Relaxed point defects in Mg2HgSe3 (Cc)

Each is one defect in a periodic cell, named by the atoms that it adds and removes. Nearby atoms may have rearranged, and its site needn't be the most stable one. Unless it was free, the lattice is the bulk crystal's, which may come from another functional.

One interstitial Cu atom (CuHg8Mg16Se24), relaxed in r2SCAN+rVV10 with the lattice free:
49
Lattice="6.1678 -6.3829 -6.9976 6.1868 6.386 -6.9837 8.5077 -19.133 6.9506" pbc="T T T"
Mg 14.722 -7.493 -10.632
Mg 11.12 -1.061 -10.458
Se 17.286 -11.696 -9.584
Se 9.86 -3.104 -9.571
Se 9.999 1.058 -9.557
Se 13.699 -5.365 -9.527
Mg 17.187 -15.911 -7.009
Mg 13.536 -9.517 -7.046
Hg 9.832 -7.501 -6.984
Mg 9.844 -3.179 -7.002
Mg 6.215 3.194 -6.985
Se 12.289 -11.624 -6.277
Se 8.592 -5.267 -6.197
Se 8.659 -1.066 -6.164
Se 16.051 -13.811 -6.082
Se 8.583 -9.696 -6.075
Se 12.355 -7.449 -6.083
Hg 12.393 -11.571 -3.642
Hg 4.834 1.06 -3.554
Mg 12.26 -15.986 -3.498
Mg 15.945 -13.818 -3.519
Mg 8.621 -9.618 -3.51
Mg 12.233 -7.429 -3.522
Hg 8.604 -5.311 -3.528
Mg 4.952 -3.226 -3.503
Hg 15.953 -18.057 -3.378
Se 14.657 -20.303 -2.765
Se 11.006 -13.807 -2.837
Se 7.371 -7.537 -2.699
Se 3.684 -1.166 -2.661
Se 14.652 -15.83 -2.6
Se 14.83 -11.697 -2.59
Se 11.015 -9.494 -2.59
Se 7.354 -3.111 -2.616
Cu 9.684 -12.387 -1.446
Hg 14.63 -20.294 -0.103
Mg 14.664 -24.463 -0.044
Mg 11.011 -18.107 -0.038
Mg 7.242 -11.675 0.045
Hg 7.384 -7.492 -0.031
Mg 3.667 -5.341 -0.013
Hg 11.118 -13.985 0.073
Se 13.458 -18.029 0.741
Se 9.705 -11.577 0.809
Se 13.39 -22.449 0.884
Se 9.729 -16.09 0.898
Se 13.596 -13.826 0.918
Se 6.037 -9.616 0.93
Mg 9.799 -15.983 3.471

As in place of one Se atom (AsHg8Mg16Se23, charge +1), relaxed in r2SCAN+rVV10:
48
Lattice="6.145 -6.3545 -6.9282 6.145 6.3545 -6.9282 8.5291 -6.3545 6.9423" pbc="T T T"
Mg 11.129 -0.992 -10.467
Se 10.017 -3.056 -9.605
Se 13.511 -1.166 -9.541
Se 9.942 1.052 -9.548
Mg 9.827 -3.114 -7.09
Mg 13.446 -5.361 -6.986
Hg 6.205 -1.063 -6.956
Mg 9.814 1.064 -7.003
Mg 6.237 3.172 -6.949
As 8.171 -5.101 -6.776
Hg 13.424 -1.206 -6.8
Se 15.85 -5.196 -6.121
Se 8.712 -1.049 -6.066
Se 12.237 1.104 -6.121
Se 8.619 3.097 -6.061
Se 12.152 -3.367 -6.018
Hg 11.69 1.086 -3.559
Mg 12.334 -7.396 -3.527
Mg 4.991 -3.246 -3.517
Mg 12.35 -3.174 -3.481
Mg 8.634 -1.066 -3.518
Hg 4.974 0.995 -3.476
Mg 8.624 3.157 -3.526
Mg 16.133 -9.504 -3.402
Hg 15.92 -5.242 -3.437
Hg 8.643 -5.322 -2.912
Se 14.739 -7.504 -2.681
Se 7.38 -3.093 -2.574
Se 14.723 -3.032 -2.563
Se 3.871 -1.21 -2.605
Se 11.021 -1.196 -2.558
Se 7.527 1.044 -2.597
Se 10.999 -9.346 -2.528
Se 11.212 -5.292 -2.534
Mg 10.906 -9.434 0.049
Mg 11.062 -5.319 0.041
Mg 7.277 -3.112 0.023
Hg 3.458 -0.826 0.114
Mg 14.15 -11.71 0.177
Hg 10.77 -1.162 0.189
Se 13.478 -5.229 0.795
Se 13.283 -9.494 0.9
Se 13.361 -1.228 0.888
Se 6.084 -1.046 0.874
Se 9.795 -7.337 0.999
Se 9.643 -3.399 0.982
Mg 10.01 -7.427 3.569
Se 9.297 -5.261 4.882

As in place of one Se atom (AsHg8Mg16Se23, charge +3), loosely relaxed in r2SCAN+rVV10:
48
Lattice="6.145 -6.3545 -6.9282 6.145 6.3545 -6.9282 8.5291 -6.3545 6.9423" pbc="T T T"
Mg 11.158 -1.085 -10.486
Se 13.749 -0.878 -10.043
Se 9.935 -3.149 -9.658
Se 9.961 0.924 -9.556
Mg 10.079 -2.892 -7.192
Mg 9.783 0.781 -7.022
Mg 6.384 2.989 -7.026
Mg 13.526 -5.361 -6.938
Mg 17.093 -3.132 -6.914
Hg 13.528 -1.057 -6.385
Se 12.2 1.124 -6.215
Se 15.937 -5.242 -6.069
Se 8.582 -1.274 -6.074
Se 8.674 2.78 -6.057
Se 5.542 5.331 -6.125
Se 12.26 -3.324 -6.039
As 7.608 -6.234 -5.348
Mg 8.653 -0.946 -3.555
Hg 12.302 1.199 -3.551
Mg 8.668 3.094 -3.571
Mg 16.027 -9.479 -3.489
Mg 12.242 -7.494 -3.522
Mg 12.366 -3.228 -3.458
Hg 15.937 -5.334 -3.368
Mg 4.831 -3.239 -3.4
Hg 5.007 0.836 -3.372
Se 11.108 -1.116 -2.773
Se 14.649 -7.52 -2.68
Hg 8.88 -4.682 -2.71
Se 14.738 -3.103 -2.601
Se 10.994 -9.462 -2.531
Se 11.28 -5.331 -2.486
Se 7.228 -2.843 -2.497
Se 7.505 1.088 -2.539
Se 3.667 -1.178 -2.419
Mg 13.992 -11.464 -0.333
Hg 10.502 -1.104 -0.261
Hg 14.564 -7.375 -0.051
Mg 11.093 -5.278 0.076
Mg 7.236 -3.058 0.076
Hg 3.394 -1.057 0.294
Se 13.467 -5.193 0.915
Se 9.688 -3.293 0.871
Se 6.032 -0.98 0.895
Se 13.301 -9.502 0.984
Se 9.915 -7.371 0.953
Mg 9.873 -7.409 3.53
Se 8.702 -5.244 4.276

As in place of one Se atom (AsHg8Mg16Se23, charge +2, atomic moments summing to 0.5 μB), relaxed in r2SCAN+rVV10:
48
Lattice="6.145 -6.3545 -6.9282 6.145 6.3545 -6.9282 8.5291 -6.3545 6.9423" pbc="T T T"
Mg 14.795 -3.178 -10.37
Mg 11.128 -0.98 -10.432
Se 10.018 -3.088 -9.604
Se 13.507 -1.155 -9.522
Se 9.917 1.043 -9.514
As 8.339 -5.123 -7.084
Mg 9.87 -2.883 -7.096
Mg 9.83 1.077 -6.978
Mg 13.426 -5.363 -6.948
Mg 6.203 3.152 -6.94
Hg 13.407 -1.223 -6.795
Se 15.852 -5.192 -6.11
Se 12.252 1.108 -6.123
Se 12.115 -3.371 -5.997
Se 8.652 -0.979 -6.013
Se 8.569 3.052 -5.992
Hg 11.684 1.082 -3.585
Mg 12.302 -7.398 -3.53
Mg 5.011 -3.289 -3.476
Mg 12.331 -3.177 -3.461
Mg 8.65 -1.069 -3.46
Hg 5.078 0.975 -3.485
Mg 16.144 -9.436 -3.448
Hg 15.913 -5.234 -3.442
Hg 8.664 -5.31 -2.824
Se 14.717 -7.496 -2.696
Se 3.862 -1.211 -2.65
Se 11.038 -9.365 -2.491
Se 11.226 -5.296 -2.504
Se 7.381 -3.086 -2.537
Se 14.705 -3.046 -2.541
Se 11.046 -1.183 -2.528
Se 7.556 1.05 -2.548
Hg 14.695 -7.386 -0.059
Mg 14.005 -11.711 -0.035
Hg 3.368 -1.033 0.044
Mg 10.956 -9.447 0.082
Mg 11.037 -5.32 0.06
Mg 7.259 -3.075 0.05
Hg 10.807 -1.145 0.208
Se 13.448 -5.233 0.819
Se 13.371 -9.53 0.922
Se 13.425 -1.189 0.911
Se 6.002 -1.027 0.873
Se 9.788 -7.362 0.974
Se 9.644 -3.371 0.969
Mg 10.004 -7.518 3.506
Se 9.306 -5.279 4.794

As in place of one Se atom (AsHg16Mg32Se47, charge -1), relaxed in r2SCAN+rVV10:
96
Lattice="-14.6741 0 -0.0141 -7.3371 12.7091 -0.0071 4.9529 0 -13.8634" pbc="T T T"
Mg -2.407 1.004 -13.854
Hg -9.642 5.2 -13.862
Hg -2.33 5.268 -13.857
Mg -13.364 7.408 -13.877
Mg -6.044 7.432 -13.871
Mg -9.71 9.539 -13.868
Mg -2.301 9.545 -13.857
Hg -6.032 11.613 -13.871
Hg -13.507 11.855 -13.747
As -7.385 1.29 -13.247
Se 0.038 1.122 -13.07
Se -10.931 7.435 -13.082
Se -3.61 7.485 -13.077
Se -11.01 3.086 -12.951
Se -14.593 9.435 -12.979
Se -7.312 9.445 -12.964
Se -10.875 11.612 -12.971
Se -3.575 3.093 -12.939
Se -7.148 5.329 -12.942
Se 0.172 5.301 -12.95
Se -3.542 11.597 -12.94
Hg -7.224 1.159 -10.74
Hg 0.1 1.088 -10.405
Mg -3.594 3.124 -10.374
Mg -10.891 3.167 -10.385
Mg -7.307 5.294 -10.378
Mg 0.049 5.306 -10.395
Hg -3.581 7.442 -10.41
Hg -10.929 7.47 -10.416
Mg -14.604 9.521 -10.426
Mg -7.252 9.524 -10.408
Mg -10.971 11.686 -10.422
Mg -3.585 11.655 -10.377
Se -15.819 11.627 -9.651
Se -12.192 5.238 -9.617
Se -4.853 5.225 -9.611
Se -8.529 11.591 -9.618
Se -4.783 1.057 -9.475
Se 2.602 1.064 -9.478
Se -8.523 3.266 -9.459
Se -1.189 3.264 -9.489
Se -8.414 7.432 -9.494
Se -1.076 7.413 -9.483
Se -12.205 9.632 -9.494
Se -4.864 9.62 -9.492
Hg -12.15 5.242 -6.957
Hg -4.826 5.239 -6.952
Hg -15.835 11.619 -7.021
Hg -8.482 11.621 -6.955
Mg -12.175 1.044 -6.937
Mg -4.889 1.029 -6.942
Mg -8.496 3.19 -6.925
Mg -1.147 3.184 -6.934
Mg -15.857 7.386 -6.942
Mg -8.519 7.413 -6.943
Mg -4.814 9.538 -6.936
Mg -12.165 9.551 -6.938
Se -2.443 1.119 -6.171
Se -9.753 1.113 -6.127
Se -13.422 7.464 -6.149
Se -6.086 7.468 -6.142
Se -17.097 9.43 -6.057
Se -13.437 3.075 -6.026
Se -6.102 3.081 -6.009
Se -9.645 5.308 -6.035
Se -2.313 5.274 -6.02
Se -9.768 9.448 -6.031
Se -13.338 11.632 -6.019
Se -5.98 11.639 -6.035
Hg -2.39 1.082 -3.519
Mg -13.382 3.147 -3.456
Mg -9.743 5.326 -3.487
Mg -2.423 5.286 -3.463
Hg -13.397 7.434 -3.482
Hg -6.045 7.463 -3.473
Mg -17.053 9.5 -3.503
Mg -9.729 9.527 -3.472
Mg -13.446 11.669 -3.465
Mg -6.065 11.657 -3.471
Hg -9.786 1.005 -3.448
Mg -6.077 3.154 -3.45
Se -14.664 5.215 -2.675
Se -7.318 5.248 -2.669
Se -18.337 11.512 -2.654
Se -11.006 11.591 -2.679
Se 0.093 1.049 -2.578
Se -7.246 1.063 -2.552
Se -10.972 3.282 -2.613
Se -3.675 3.251 -2.566
Se -10.885 7.426 -2.567
Se -3.539 7.403 -2.564
Se -14.667 9.609 -2.572
Se -7.339 9.629 -2.562
Mg -14.775 1.014 -0.023
Mg -3.659 3.198 -0.005
Mg -10.893 3.265 -0.04

As in place of one Se atom (AsHg16Mg32Se47, atomic moments summing to 0.5 μB), loosely relaxed in r2SCAN+rVV10:
96
Lattice="-14.6741 0 -0.0141 -7.3371 12.7091 -0.0071 4.9529 0 -13.8634" pbc="T T T"
Mg -9.891 1.123 -13.856
Mg -13.386 7.425 -13.87
Mg -2.297 9.563 -13.859
Hg -13.315 11.836 -13.725
Se 0.043 1.138 -13.077
As -7.262 1.227 -13.128
Se -10.949 7.466 -13.087
Se -3.6 7.493 -13.08
Se -3.674 3.091 -12.995
Se -7.168 5.333 -12.961
Se -14.58 9.49 -12.987
Se -7.272 9.471 -12.968
Se -10.778 11.609 -12.959
Se -11.01 3.168 -12.93
Se 0.142 5.31 -12.944
Se -3.487 11.652 -12.922
Hg -7.431 0.946 -10.61
Hg 0.091 1.094 -10.413
Mg -3.658 3.123 -10.421
Mg -10.932 3.191 -10.36
Mg -7.309 5.275 -10.393
Mg 0.004 5.288 -10.383
Hg -10.927 7.461 -10.422
Hg -3.581 7.451 -10.417
Mg -14.603 9.5 -10.433
Mg -7.282 9.525 -10.406
Mg -3.649 11.646 -10.355
Mg -10.984 11.686 -10.404
Se -4.865 5.235 -9.622
Se -12.231 5.253 -9.611
Se -8.544 11.602 -9.609
Se -4.871 1.049 -9.539
Se 2.581 1.072 -9.472
Se -8.532 3.224 -9.506
Se -1.255 3.243 -9.511
Se -8.422 7.413 -9.512
Se -1.09 7.413 -9.48
Se -12.215 9.629 -9.506
Se -4.9 9.606 -9.479
Se -15.908 11.518 -9.545
Mg -4.881 1.043 -6.984
Mg -8.488 3.188 -6.959
Mg -1.175 3.183 -6.953
Hg -4.814 5.251 -6.963
Mg -8.532 7.418 -6.957
Mg -12.166 9.542 -6.952
Hg -8.474 11.62 -6.952
Mg -12.205 1.043 -6.929
Hg -12.159 5.243 -6.949
Mg -15.878 7.401 -6.937
Mg -4.837 9.549 -6.92
Hg -15.815 11.614 -6.884
Se -2.444 1.115 -6.155
Se -13.436 7.469 -6.162
Se -9.768 1.127 -6.15
Se -9.645 5.3 -6.067
Se -6.099 7.466 -6.149
Se -13.466 3.078 -6.041
Se -6.101 3.081 -6.039
Se -2.318 5.281 -6.023
Se -17.124 9.43 -6.022
Se -9.775 9.451 -6.037
Se -13.302 11.644 -6.02
Se -5.986 11.648 -5.99
Hg -9.737 0.987 -3.488
Hg -2.359 1.102 -3.507
Mg -13.399 3.164 -3.484
Mg -6.062 3.158 -3.484
Mg -9.74 5.34 -3.52
Mg -2.434 5.301 -3.467
Hg -13.377 7.453 -3.508
Hg -6.038 7.465 -3.49
Mg -17.059 9.511 -3.469
Mg -9.719 9.524 -3.48
Mg -13.418 11.675 -3.464
Mg -6.058 11.657 -3.426
Se -10.978 3.274 -2.703
Se -14.667 5.237 -2.705
Se -7.318 5.242 -2.694
Se -10.972 11.606 -2.681
Se -7.224 1.069 -2.568
Se -3.667 3.257 -2.567
Se -10.878 7.428 -2.57
Se -3.544 7.41 -2.551
Se -14.657 9.621 -2.585
Se -7.335 9.626 -2.556
Se -18.322 11.547 -2.612
Se 0.138 1.07 -2.508
Mg -10.944 3.351 -0.187
Hg -14.599 5.278 -0.058
Mg -7.353 1.041 -0.01
Mg -3.663 3.22 -0.008
Hg -7.285 5.276 -0.034
Mg -10.985 7.445 -0.011
Mg -14.618 9.519 -0.03
Hg -10.951 11.648 -0.026

Cu in place of one Hg atom (CuHg15Mg32Se48, charge -1), relaxed in r2SCAN+rVV10:
96
Lattice="-14.6741 0 -0.0141 -7.3371 12.7091 -0.0071 4.9529 0 -13.8634" pbc="T T T"
Mg -2.394 1.037 -13.865
Mg -9.75 1.122 -13.857
Cu -9.694 5.214 -13.865
Hg -2.346 5.261 -13.861
Mg -6.123 7.331 -13.869
Mg -13.319 7.381 -13.855
Hg -13.352 11.609 -13.872
Hg -6.026 11.602 -13.858
Mg 1.394 3.211 -13.844
Mg -6.08 3.262 -13.846
Se -10.85 7.282 -13.22
Se -7.29 1.121 -13.095
Se 0.055 1.143 -13.089
Se -3.659 7.477 -13.1
Se -3.659 3.083 -12.973
Se -10.88 3.234 -13.031
Se -7.377 5.288 -13.035
Se -14.625 9.413 -12.978
Se -7.309 9.428 -12.968
Se -10.834 11.606 -12.97
Se -3.501 11.668 -12.966
Se 0.161 5.288 -12.947
Hg -10.924 7.465 -10.621
Mg -10.925 3.193 -10.493
Mg -7.334 5.323 -10.498
Hg -7.277 1.123 -10.435
Hg 0.088 1.105 -10.427
Mg -3.603 3.165 -10.413
Mg 0.049 5.306 -10.39
Hg -3.602 7.435 -10.439
Mg -14.594 9.512 -10.417
Mg -7.273 9.498 -10.409
Mg -10.976 11.646 -10.411
Mg -3.634 11.679 -10.408
Se -4.897 5.232 -9.633
Se -12.185 5.259 -9.644
Se -15.867 11.592 -9.636
Se -8.532 11.593 -9.629
Se -4.758 1.059 -9.502
Se 2.594 1.098 -9.496
Se -8.549 3.286 -9.507
Se -1.213 3.271 -9.487
Se -8.453 7.414 -9.513
Se -1.095 7.418 -9.487
Se -12.2 9.591 -9.514
Se -4.873 9.627 -9.51
Hg -12.18 5.279 -6.995
Hg -4.808 5.265 -6.963
Mg -8.544 7.386 -6.958
Mg -12.169 9.522 -6.951
Hg -15.835 11.605 -6.968
Hg -8.502 11.616 -6.964
Mg -4.865 1.044 -6.941
Mg -12.205 1.074 -6.945
Mg -8.502 3.197 -6.949
Mg -1.161 3.194 -6.924
Mg -15.861 7.394 -6.941
Mg -4.837 9.547 -6.948
Se -6.106 7.472 -6.152
Se -9.766 1.117 -6.149
Se -2.433 1.12 -6.133
Se -13.442 7.47 -6.113
Se -13.449 3.109 -6.013
Se -6.106 3.09 -6.036
Se -9.675 5.285 -6.031
Se -2.313 5.289 -5.993
Se -17.12 9.434 -6.043
Se -9.775 9.437 -6.038
Se -13.324 11.633 -6.044
Se -5.988 11.656 -6.038
Hg -9.749 1.109 -3.47
Hg -2.386 1.113 -3.451
Mg -6.071 3.16 -3.469
Mg -9.785 5.322 -3.468
Hg -6.047 7.439 -3.476
Mg -17.057 9.512 -3.475
Mg -9.751 9.506 -3.469
Mg -13.437 11.642 -3.477
Mg -6.101 11.663 -3.472
Mg -13.436 3.214 -3.438
Mg -2.369 5.301 -3.416
Hg -13.494 7.279 -3.424
Se -7.344 5.234 -2.674
Se -18.34 11.582 -2.686
Se -11.002 11.595 -2.674
Se -7.23 1.053 -2.564
Se -11.023 3.277 -2.558
Se -10.929 7.42 -2.569
Se -14.666 9.592 -2.584
Se -7.348 9.617 -2.571
Se 0.121 1.069 -2.547
Se -3.682 3.278 -2.55
Se -3.547 7.414 -2.548
Se -14.7 5.181 -2.433
Mg -14.667 9.467 -0.02
Mg -7.306 9.55 -0.006

Na in place of one Hg atom (Hg7Mg16NaSe24, charge +1), relaxed in r2SCAN+rVV10:
48
Lattice="6.145 -6.3545 -6.9282 6.145 6.3545 -6.9282 8.5291 -6.3545 6.9423" pbc="T T T"
Mg 14.723 -3.117 -10.394
Mg 11.076 -1.028 -10.41
Se 13.459 -1.084 -9.556
Se 9.841 -3.061 -9.432
Se 9.842 0.979 -9.419
Mg 13.518 -5.382 -6.895
Mg 17.167 -3.211 -6.891
Hg 13.569 -1.076 -6.865
Mg 9.922 0.991 -6.872
Mg 9.941 -3.129 -6.825
Na 6.429 -1.722 -6.641
Se 8.558 -5.205 -6.207
Se 15.913 -5.315 -6.093
Se 12.352 -3.297 -6.06
Se 8.58 2.993 -6.012
Se 8.896 -1.065 -5.903
Hg 8.278 -5.154 -3.559
Hg 15.944 -4.988 -3.494
Mg 12.25 -3.103 -3.522
Hg 12.108 1.186 -3.487
Mg 12.05 -7.211 -3.429
Mg 4.854 -3.294 -3.428
Mg 8.646 -1.054 -3.423
Se 10.847 -5.095 -2.76
Hg 4.932 0.985 -2.84
Se 14.646 -2.853 -2.669
Se 3.597 -1.184 -2.612
Se 11.045 -1.062 -2.574
Se 10.953 -9.34 -2.525
Se 7.223 -2.969 -2.517
Se 7.492 1.086 -2.538
Se 14.296 -6.761 -2.138
Mg 10.992 -5.308 -0.266
Mg 14.817 -3.31 -0.193
Se 13.62 -5.648 -0.093
Mg 14.634 -11.837 0.03
Mg 7.451 -3.138 0.028
Hg 11.206 -1.051 0.071
Hg 3.635 -1.136 0.151
Se 6.204 -5.194 0.808
Se 9.972 -7.359 0.857
Se 9.88 -3.279 0.901
Se 13.667 -1.327 0.941
Se 13.273 -9.991 1.038
Se 6.21 -1.096 0.97
Mg 9.757 -7.206 3.385
Mg 9.99 -3.477 3.394
Se 8.534 -5.203 4.404

Na in place of one Hg atom (Hg15Mg32NaSe48, charge -1), relaxed in r2SCAN+rVV10:
96
Lattice="-14.6741 0 -0.0141 -7.3371 12.7091 -0.0071 4.9529 0 -13.8634" pbc="T T T"
Mg -9.757 1.051 -13.858
Mg -6.002 3.228 -13.852
Mg 1.344 3.178 -13.851
Hg -2.341 5.263 -13.857
Mg -13.392 7.428 -13.872
Mg -6.039 7.378 -13.858
Hg -13.351 11.626 -13.875
Hg -6.018 11.598 -13.864
Na -9.66 5.244 -13.816
Se -7.294 1.135 -13.099
Se 0.041 1.111 -13.088
Se -10.988 7.54 -13.146
Se -3.597 7.489 -13.084
Se -3.604 3.077 -12.962
Se 0.172 5.292 -12.962
Se -7.308 9.43 -12.971
Se -14.646 9.46 -12.97
Se -3.51 11.622 -12.958
Se -10.847 11.675 -12.958
Se -11.004 3.02 -12.943
Se -7.081 5.297 -12.93
Hg -10.927 7.471 -10.548
Hg -7.275 1.136 -10.44
Hg 0.097 1.09 -10.433
Mg -10.946 3.133 -10.436
Mg -3.579 3.165 -10.407
Mg -7.268 5.317 -10.428
Mg 0.063 5.308 -10.407
Hg -3.587 7.43 -10.424
Mg -14.586 9.523 -10.413
Mg -7.271 9.495 -10.412
Mg -3.627 11.65 -10.405
Mg -10.971 11.672 -10.403
Se -12.176 5.244 -9.647
Se -4.844 5.227 -9.593
Se -15.861 11.6 -9.637
Se -8.528 11.586 -9.627
Se 2.584 1.039 -9.47
Se -4.759 1.079 -9.497
Se -8.551 3.29 -9.499
Se -1.186 3.268 -9.504
Se -8.443 7.407 -9.505
Se -1.074 7.419 -9.499
Se -12.2 9.627 -9.505
Se -4.874 9.609 -9.503
Hg -12.186 5.281 -6.991
Mg -15.857 7.393 -6.956
Mg -8.555 7.385 -6.952
Mg -12.168 9.546 -6.955
Hg -15.829 11.6 -6.975
Hg -8.503 11.618 -6.964
Mg -12.2 1.024 -6.937
Mg -4.86 1.056 -6.94
Mg -8.512 3.191 -6.941
Mg -1.153 3.19 -6.943
Hg -4.825 5.257 -6.938
Mg -4.832 9.528 -6.944
Se -6.117 7.465 -6.153
Se -9.764 1.104 -6.15
Se -2.428 1.125 -6.138
Se -13.433 3.077 -6.071
Se -13.435 7.486 -6.148
Se -6.118 3.087 -6.031
Se -9.681 5.281 -6.026
Se -2.321 5.286 -6.043
Se -17.113 9.429 -6.05
Se -9.778 9.441 -6.042
Se -13.322 11.649 -6.046
Se -5.994 11.624 -6.029
Hg -9.752 1.102 -3.476
Hg -2.382 1.121 -3.455
Mg -13.42 3.178 -3.511
Mg -6.075 3.163 -3.47
Mg -9.789 5.316 -3.464
Mg -2.409 5.304 -3.482
Hg -13.457 7.345 -3.454
Hg -6.063 7.433 -3.485
Mg -17.059 9.506 -3.482
Mg -9.752 9.517 -3.478
Mg -13.432 11.654 -3.486
Mg -6.099 11.654 -3.469
Se -14.701 5.182 -2.696
Se -7.35 5.23 -2.671
Se -18.338 11.576 -2.688
Se -11 11.603 -2.68
Se -7.231 1.057 -2.576
Se 0.125 1.062 -2.553
Se -11.026 3.266 -2.564
Se -3.687 3.281 -2.559
Se -10.915 7.43 -2.565
Se -3.561 7.412 -2.564
Se -14.666 9.612 -2.589
Se -7.352 9.613 -2.58
Mg -7.333 1.048 -0.02
Mg -14.664 9.574 -0.018
Mg -7.294 9.552 -0.022

Si in place of one Se atom (Hg8Mg16Se23Si, charge -2), relaxed in r2SCAN+rVV10:
48
Lattice="6.145 -6.3545 -6.9282 6.145 6.3545 -6.9282 8.5291 -6.3545 6.9423" pbc="T T T"
Mg 11.17 -1.024 -10.452
Se 9.889 -3.024 -9.558
Se 13.565 -1.059 -9.612
Se 9.943 1.04 -9.525
Mg 9.98 -3.104 -6.962
Hg 13.512 -1.131 -6.995
Mg 9.818 1.05 -6.96
Mg 13.471 -5.39 -6.896
Hg 6.176 -1.126 -6.85
Mg 6.256 3.181 -6.903
Si 8.467 -5.011 -6.373
Se 12.241 1.084 -6.157
Se 15.917 -5.244 -6.112
Se 12.339 -3.284 -5.966
Se 8.714 -1.036 -6.013
Se 8.625 3.048 -6.019
Hg 8.593 -5.106 -3.96
Mg 4.997 -3.203 -3.483
Mg 8.551 -1.067 -3.45
Hg 12.173 1.085 -3.496
Mg 8.566 3.165 -3.473
Mg 15.989 -9.585 -3.389
Mg 12.265 -7.373 -3.436
Hg 15.921 -5.284 -3.422
Mg 12.279 -3.252 -3.402
Hg 4.852 0.992 -3.359
Se 10.976 -9.429 -2.551
Se 14.701 -7.518 -2.609
Se 3.677 -1.225 -2.647
Se 10.992 -1.163 -2.644
Se 11.103 -5.31 -2.51
Se 7.323 -3.052 -2.475
Se 14.692 -3.077 -2.532
Se 7.442 1.059 -2.529
Mg 14.585 -11.706 -0.053
Mg 10.988 -9.498 0.005
Mg 11.084 -5.332 0.007
Mg 7.362 -3.17 0.044
Hg 10.936 -1.174 0.047
Hg 3.48 -0.757 0.246
Se 13.357 -9.641 0.895
Se 9.879 -7.4 0.922
Se 13.491 -5.225 0.86
Se 13.481 -1.118 0.865
Se 9.753 -3.36 0.969
Se 6.226 -1.117 0.967
Mg 9.821 -7.398 3.474
Se 8.56 -5.318 4.297

Si in place of one Se atom (Hg8Mg16Se23Si), relaxed in r2SCAN+rVV10:
48
Lattice="6.145 -6.3545 -6.9282 6.145 6.3545 -6.9282 8.5291 -6.3545 6.9423" pbc="T T T"
Mg 11.127 -1.151 -10.514
Se 13.702 -0.752 -10.347
Se 10.031 0.961 -9.568
Se 9.871 -3.127 -9.294
Mg 13.551 -5.331 -6.969
Mg 17.114 -3.154 -6.96
Mg 9.795 0.849 -7.034
Mg 6.232 3.116 -6.958
Mg 9.793 -3.307 -6.693
Hg 13.444 -1.026 -6.349
Se 8.638 2.905 -6.218
Se 15.943 -5.251 -6.13
Se 12.175 1.175 -6.091
Se 12.268 -3.329 -5.973
Se 8.616 -1.161 -5.994
Si 7.941 -5.994 -5.535
Hg 9.14 -4.406 -4.058
Mg 8.666 3.28 -3.728
Mg 12.314 -7.301 -3.499
Hg 16.021 -5.288 -3.437
Mg 5.017 -3.213 -3.432
Mg 12.396 -3.187 -3.379
Mg 8.53 -0.888 -3.445
Hg 4.946 1.033 -3.377
Mg 16.01 -9.547 -3.328
Hg 12.228 1.187 -3.343
Se 11.007 -1.115 -2.734
Se 10.988 -9.313 -2.587
Se 14.717 -7.471 -2.621
Se 14.788 -3.072 -2.576
Se 7.504 1.281 -2.58
Se 11.202 -5.226 -2.475
Se 7.385 -2.954 -2.499
Se 3.767 -1.164 -2.541
Hg 10.796 -1.223 -0.076
Mg 14.332 -11.768 0.041
Hg 14.599 -7.446 0.049
Mg 11.008 -5.281 0.049
Mg 7.36 -3.133 0.023
Hg 3.562 -0.835 0.202
Se 13.308 -1.281 0.814
Se 13.318 -9.611 0.94
Se 13.42 -5.229 0.885
Se 6.222 -1.029 0.886
Se 9.876 -7.41 0.961
Se 9.687 -3.352 1.037
Mg 9.909 -7.368 3.553
Se 8.64 -5.298 4.441

Si in place of one Se atom (Hg8Mg16Se23Si, charge +2), relaxed in r2SCAN+rVV10:
48
Lattice="6.145 -6.3545 -6.9282 6.145 6.3545 -6.9282 8.5291 -6.3545 6.9423" pbc="T T T"
Si 13.962 -1.389 -12.289
Mg 11.243 -0.958 -10.362
Mg 14.771 -3.443 -10.086
Se 13.829 -1.012 -10.018
Se 9.886 -2.966 -9.541
Se 10.014 1.118 -9.494
Mg 9.835 -2.9 -6.992
Mg 9.904 1.09 -6.958
Mg 6.484 -4.948 -6.872
Mg 13.487 -5.312 -6.822
Hg 13.44 -0.981 -6.338
Se 12.187 -3.24 -6.062
Se 5.61 5.396 -6.064
Se 15.936 -5.156 -6.036
Se 8.603 -0.906 -6.032
Se 8.178 2.667 -5.742
Hg 8.722 -4.563 -4.946
Mg 16.006 -9.414 -3.504
Mg 12.189 -7.265 -3.482
Mg 12.27 -3.257 -3.458
Mg 8.568 -1.102 -3.472
Hg 4.899 1.116 -3.471
Mg 5.049 -3.07 -3.363
Hg 15.994 -5.314 -3.313
Hg 12.412 1.249 -3.232
Se 10.834 -5.221 -2.824
Se 11.096 -1.049 -2.784
Se 7.462 -3.233 -2.659
Se 14.627 -7.448 -2.645
Se 14.692 -3.061 -2.635
Se 11.034 -9.36 -2.5
Se 3.7 -1.058 -2.483
Se 7.364 0.897 -2.417
Mg 10.792 -5.277 -0.273
Hg 10.496 -1 -0.278
Mg 14.51 -3.396 -0.15
Mg 7.373 -3.106 -0.127
Mg 11.086 -9.477 0.044
Hg 14.587 -7.352 0.025
Hg 3.598 -0.76 0.176
Se 13.146 -5.26 0.798
Se 9.868 -7.375 0.93
Se 6.109 -5.071 0.927
Se 9.751 -3.219 0.869
Se 6.142 -1.061 0.893
Se 13.453 -9.561 1.008
Mg 9.86 -7.338 3.522
Se 8.822 -5.175 4.456
